Relaxed structures: P63/mmc Ta3AlC2(0001) on F-43m GaP(110)

10 cells of Ta3AlC2(0001) on 4 of GaP(110), with [1-100] along [001]; the film is strained by +1.8% and −0.2% in the plane and −0.5% along its normal. The learned potential PET-MAD placed the film on the substrate, for up to three pairs of terminations. DFT then relaxed up to 6 Å on each side of the interface, with the rest of the substrate held and the rest of the film rigid, and the same atoms of each slab alone.

The interface (20 Al, 40 C, 40 Ga, 40 P and 60 Ta atoms), relaxed in r2SCAN+rVV10:
200
Lattice="0 5.4344 0 -15.3709 0 0 0 0 50.4" pbc="T T F"
P -11.534 1.202 7.001
P -7.692 1.202 7.001
P -3.849 1.202 7.001
P -0.006 1.202 7.001
Ga -13.455 2.338 7.601
Ga -9.613 2.338 7.601
Ga -5.77 2.338 7.601
Ga -1.927 2.338 7.601
Ga -11.529 0.001 9.05
Ga -7.686 0.001 9.05
Ga -3.843 0.001 9.05
Ga -0.001 0.001 9.05
P -13.452 4.078 9.136
P -9.609 4.078 9.136
P -5.766 4.078 9.136
P -1.924 4.078 9.136
P -11.529 1.336 11.028
P -7.686 1.336 11.028
P -3.843 1.336 11.028
P -0.001 1.336 11.028
Ga -13.448 2.704 11.065
Ga -9.606 2.704 11.065
Ga -5.763 2.704 11.065
Ga -1.92 2.704 11.065
Ga -11.528 0 12.964
Ga -7.685 0 12.964
Ga -3.843 0 12.964
Ga 0 0 12.964
P -13.45 4.076 12.964
P -9.607 4.076 12.964
P -5.764 4.076 12.964
P -1.921 4.076 12.964
P -11.528 1.359 14.885
P -7.685 1.359 14.885
P -3.843 1.359 14.885
P 0 1.359 14.885
Ga -13.45 2.717 14.885
Ga -9.607 2.717 14.885
Ga -5.764 2.717 14.885
Ga -1.921 2.717 14.885
Ga -11.528 0 16.806
Ga -7.685 0 16.806
Ga -3.843 0 16.806
Ga 0 0 16.806
P -13.45 4.076 16.806
P -9.607 4.076 16.806
P -5.764 4.076 16.806
P -1.921 4.076 16.806
P -11.528 1.359 18.728
P -7.685 1.359 18.728
P -3.843 1.359 18.728
P 0 1.359 18.728
Ga -13.45 2.717 18.728
Ga -9.607 2.717 18.728
Ga -5.764 2.717 18.728
Ga -1.921 2.717 18.728
Ga -3.843 0.016 20.638
P -5.762 4.11 20.648
P -1.922 4.111 20.645
Ga -11.53 5.34 20.571
Ga -15.369 5.428 20.64
Ga -7.688 5.427 20.642
P -13.461 4.036 20.684
P -9.598 4.037 20.684
P -3.842 1.51 22.449
P -11.531 1.174 22.489
P -7.658 1.397 22.523
P -0.031 1.391 22.524
Ga -13.39 2.611 22.578
Ga -9.673 2.614 22.58
Ga -5.772 2.861 22.636
Ga -1.915 2.861 22.629
Ga -3.808 0.77 24.586
Ga -11.535 0.29 24.65
Ga -15.318 0.637 24.694
Ga -7.733 0.65 24.693
P -5.659 3.752 24.846
P -2.05 3.754 24.841
P -13.274 3.111 24.895
P -9.806 3.112 24.896
Ta -11.544 2.142 26.662
Ta -5.4 2.089 26.733
Ta -2.321 2.091 26.733
Ta -3.861 4.741 26.654
Ta -13.109 4.787 26.718
Ta -9.98 4.786 26.722
Ta -14.596 2.115 26.786
Ta -8.492 2.113 26.788
Ta -6.889 4.815 26.79
Ta -0.83 4.816 26.788
C -13.092 1.203 27.966
C -9.997 1.203 27.967
C -6.928 1.183 28.018
C -3.859 1.151 27.985
C -0.791 1.185 28.016
C -14.629 3.913 28.01
C -11.545 3.922 27.967
C -8.46 3.91 28.011
C -5.386 3.86 28.014
C -2.332 3.864 28.014
Ta -14.619 0.266 29.307
Ta -11.545 0.294 29.255
Ta -8.471 0.264 29.309
Ta -5.391 0.252 29.291
Ta -2.328 0.254 29.292
Ta -13.072 3.005 29.298
Ta -10.018 3.004 29.3
Ta -6.939 2.973 29.321
Ta -3.859 2.97 29.3
Ta -0.78 2.973 29.321
C -14.607 2.074 30.605
C -11.545 2.071 30.602
C -8.483 2.073 30.605
C -5.396 2.058 30.606
C -2.322 2.059 30.606
C -13.069 4.794 30.601
C -10.021 4.794 30.601
C -6.936 4.79 30.607
C -3.859 4.78 30.608
C -0.782 4.79 30.607
Ta -13.082 1.158 31.856
Ta -10.008 1.158 31.856
Ta -6.933 1.158 31.856
Ta -3.859 1.158 31.856
Ta -0.785 1.158 31.856
Ta -14.619 3.875 31.856
Ta -11.545 3.875 31.856
Ta -8.47 3.875 31.856
Ta -5.396 3.875 31.856
Ta -2.322 3.875 31.856
Al -14.618 0.242 34.065
Al -11.544 0.242 34.065
Al -8.47 0.242 34.065
Al -5.396 0.242 34.065
Al -2.322 0.242 34.065
Al -13.081 2.96 34.065
Al -10.007 2.96 34.065
Al -6.933 2.96 34.065
Al -3.859 2.96 34.065
Al -0.785 2.96 34.065
Ta -13.082 1.158 36.276
Ta -10.007 1.158 36.276
Ta -6.933 1.158 36.276
Ta -3.859 1.158 36.276
Ta -0.785 1.158 36.276
Ta -14.619 3.875 36.276
Ta -11.544 3.875 36.276
Ta -8.47 3.875 36.276
Ta -5.396 3.875 36.276
Ta -2.322 3.875 36.276
C -14.619 2.073 37.529
C -11.544 2.073 37.529
C -8.47 2.073 37.529
C -5.396 2.073 37.529
C -2.322 2.073 37.529
C -13.082 4.79 37.529
C -10.007 4.79 37.529
C -6.933 4.79 37.529
C -3.859 4.79 37.529
C -0.785 4.79 37.529
Ta -14.619 0.269 38.83
Ta -11.544 0.269 38.83
Ta -8.47 0.269 38.83
Ta -5.396 0.269 38.83
Ta -2.322 0.269 38.83
Ta -13.082 2.986 38.83
Ta -10.007 2.986 38.83
Ta -6.933 2.986 38.83
Ta -3.859 2.986 38.83
Ta -0.785 2.986 38.83
C -13.083 1.18 40.134
C -10.009 1.18 40.134
C -6.935 1.18 40.134
C -3.861 1.18 40.134
C -0.787 1.18 40.134
C -14.62 3.897 40.134
C -11.546 3.897 40.134
C -8.472 3.897 40.134
C -5.398 3.897 40.134
C -2.324 3.897 40.134
Ta -14.622 2.097 41.362
Ta -11.548 2.097 41.362
Ta -8.474 2.097 41.362
Ta -5.4 2.097 41.362
Ta -2.325 2.097 41.362
Ta -13.085 4.814 41.362
Ta -10.011 4.814 41.362
Ta -6.937 4.814 41.362
Ta -3.863 4.814 41.362
Ta -0.788 4.814 41.362
Al -14.618 0.285 43.545
Al -11.543 0.285 43.545
Al -8.469 0.285 43.545
Al -5.395 0.285 43.545
Al -2.321 0.285 43.545
Al -13.081 3.003 43.545
Al -10.006 3.003 43.545
Al -6.932 3.003 43.545
Al -3.858 3.003 43.545
Al -0.784 3.003 43.545

The strained slab of P63/mmc Ta3AlC2(0001) alone (20 Al, 40 C and 60 Ta atoms), relaxed in r2SCAN+rVV10:
120
Lattice="0 5.4344 0 -15.3709 0 0 0 0 30.24" pbc="T T F"
Ta -14.629 2.221 6.762
Ta -11.555 2.221 6.762
Ta -8.481 2.221 6.762
Ta -5.407 2.221 6.762
Ta -2.333 2.221 6.762
Ta -13.092 4.938 6.762
Ta -10.018 4.938 6.762
Ta -6.944 4.938 6.762
Ta -3.87 4.938 6.762
Ta -0.795 4.938 6.762
C -13.092 1.299 7.942
C -10.018 1.299 7.942
C -6.944 1.3 7.942
C -3.87 1.299 7.942
C -0.795 1.299 7.942
C -14.629 4.017 7.942
C -11.555 4.017 7.942
C -8.481 4.017 7.942
C -5.407 4.017 7.942
C -2.333 4.017 7.942
Ta -14.629 0.389 9.252
Ta -11.555 0.389 9.252
Ta -8.481 0.389 9.252
Ta -5.407 0.389 9.252
Ta -2.333 0.389 9.252
Ta -13.092 3.106 9.252
Ta -10.018 3.106 9.252
Ta -6.944 3.106 9.252
Ta -3.87 3.105 9.252
Ta -0.796 3.105 9.252
C -14.629 2.188 10.58
C -11.555 2.188 10.58
C -8.481 2.188 10.579
C -5.407 2.188 10.58
C -2.333 2.188 10.58
C -13.092 4.904 10.579
C -10.018 4.905 10.579
C -6.944 4.905 10.579
C -3.87 4.905 10.579
C -0.795 4.905 10.579
Ta -13.092 1.259 11.815
Ta -10.018 1.259 11.815
Ta -6.944 1.259 11.815
Ta -3.87 1.259 11.815
Ta -0.795 1.259 11.815
Ta -14.629 3.976 11.815
Ta -11.555 3.976 11.815
Ta -8.481 3.976 11.815
Ta -5.407 3.976 11.815
Ta -2.333 3.976 11.815
Al -14.629 0.343 14.024
Al -11.555 0.343 14.024
Al -8.48 0.343 14.024
Al -5.406 0.343 14.024
Al -2.332 0.343 14.024
Al -13.092 3.061 14.024
Al -10.018 3.061 14.024
Al -6.943 3.061 14.024
Al -3.869 3.061 14.024
Al -0.795 3.061 14.024
Ta -13.092 1.259 16.235
Ta -10.018 1.259 16.235
Ta -6.944 1.259 16.235
Ta -3.869 1.259 16.235
Ta -0.795 1.259 16.235
Ta -14.629 3.976 16.235
Ta -11.555 3.976 16.235
Ta -8.481 3.976 16.235
Ta -5.407 3.976 16.235
Ta -2.332 3.976 16.235
C -14.629 2.174 17.487
C -11.555 2.174 17.487
C -8.481 2.174 17.487
C -5.407 2.174 17.487
C -2.332 2.174 17.487
C -13.092 4.891 17.487
C -10.018 4.891 17.487
C -6.944 4.891 17.487
C -3.869 4.891 17.487
C -0.795 4.891 17.487
Ta -14.629 0.369 18.789
Ta -11.555 0.369 18.789
Ta -8.481 0.369 18.789
Ta -5.407 0.369 18.789
Ta -2.332 0.369 18.789
Ta -13.092 3.087 18.789
Ta -10.018 3.087 18.789
Ta -6.944 3.087 18.789
Ta -3.869 3.087 18.789
Ta -0.795 3.087 18.789
C -13.094 1.281 20.093
C -10.02 1.281 20.093
C -6.946 1.281 20.093
C -3.871 1.281 20.093
C -0.797 1.281 20.093
C -14.631 3.998 20.093
C -11.557 3.998 20.093
C -8.483 3.998 20.093
C -5.409 3.998 20.093
C -2.334 3.998 20.093
Ta -14.633 2.198 21.32
Ta -11.559 2.198 21.32
Ta -8.484 2.198 21.32
Ta -5.41 2.198 21.32
Ta -2.336 2.198 21.32
Ta -13.096 4.915 21.32
Ta -10.021 4.915 21.32
Ta -6.947 4.915 21.32
Ta -3.873 4.915 21.32
Ta -0.799 4.915 21.32
Al -14.628 0.386 23.504
Al -11.554 0.386 23.504
Al -8.48 0.386 23.504
Al -5.406 0.386 23.504
Al -2.331 0.386 23.504
Al -13.091 3.104 23.504
Al -10.017 3.104 23.504
Al -6.943 3.104 23.504
Al -3.869 3.104 23.504
Al -0.794 3.104 23.504
